Relaxed point defects in BaSrZrNbO6 (F-43m)

Each is one defect in a periodic cell, named by the atoms that it adds and removes. Nearby atoms may have rearranged, and its site needn't be the most stable one. Unless it was free, the lattice is the bulk crystal's, which may come from another functional.

One Zr vacancy (Ba6Nb6O36Sr6Zr5), relaxed in r2SCAN:
59
Lattice="8.2451 4.1226 -4.1226 4.1226 -8.2451 -4.1226 -8.2451 4.1226 -4.1226" pbc="T T T"
Zr 2.065 -2.052 -10.281
O 6.3 -0.199 -10.297
O 1.849 0.048 -10.345
Nb 2.018 2.063 -10.308
O 3.903 1.948 -10.193
Sr 4.463 0.22 -8.465
O -2.151 -2.023 -8.435
O 6.012 -2.064 -8.285
O 1.849 2.1 -8.293
Sr 8.246 -4.148 -8.214
Ba -4.047 -4.029 -8.165
O 2.26 -2.045 -8.196
Ba -0.086 -0.07 -8.175
O -1.869 2.13 -8.208
Sr 0.001 4.092 -8.219
Sr -0.251 -3.815 -7.985
O 6.3 2.052 -8.046
O 4.165 -6.034 -6.275
O 6.376 -4.16 -6.252
O 0.211 -1.954 -6.292
O 8.237 -1.912 -6.334
O -4.08 2.152 -6.334
O 4.163 2.213 -6.281
O -1.862 4.11 -6.262
O 0.041 6.281 -6.336
Zr 2.058 -6.173 -6.192
O 1.887 -4.097 -6.24
Nb 2.105 -2.059 -6.186
Zr 6.162 -2.071 -6.174
O -6.098 -0.024 -6.21
O 2.26 -0.049 -6.2
O 6.012 0.04 -6.181
O -2.151 0.19 -6.223
Zr 2.065 2.036 -6.193
Nb -2.08 2.074 -6.167
Nb 6.206 2.083 -6.158
O 1.874 4.129 -6.245
Nb 2.083 6.158 -6.205
O -0.025 1.9 -6.001
O 4.076 5.941 -6.016
O -4.147 6.001 -6.023
O 4.103 -2.332 -5.913
O 8.199 1.894 -5.941
Sr -0.251 -0.26 -4.43
Ba -0.047 -4.051 -4.194
Ba -4.047 -0.08 -4.216
O -2.188 2.096 -4.171
O 2.147 -6.157 -4.098
O 1.887 -2.005 -4.148
Ba 4.12 0.001 -4.113
O -6.017 2.07 -4.088
O 2.261 2.14 -4.11
O 5.997 2.122 -4.129
Ba -0.003 4.113 -4.123
Sr 4.3 -4.354 -3.891
Zr 2.058 -2.053 -2.072
O -1.894 -0.034 -2.07
O 1.935 0.048 -2.096
Nb 2.043 2.044 -2.074
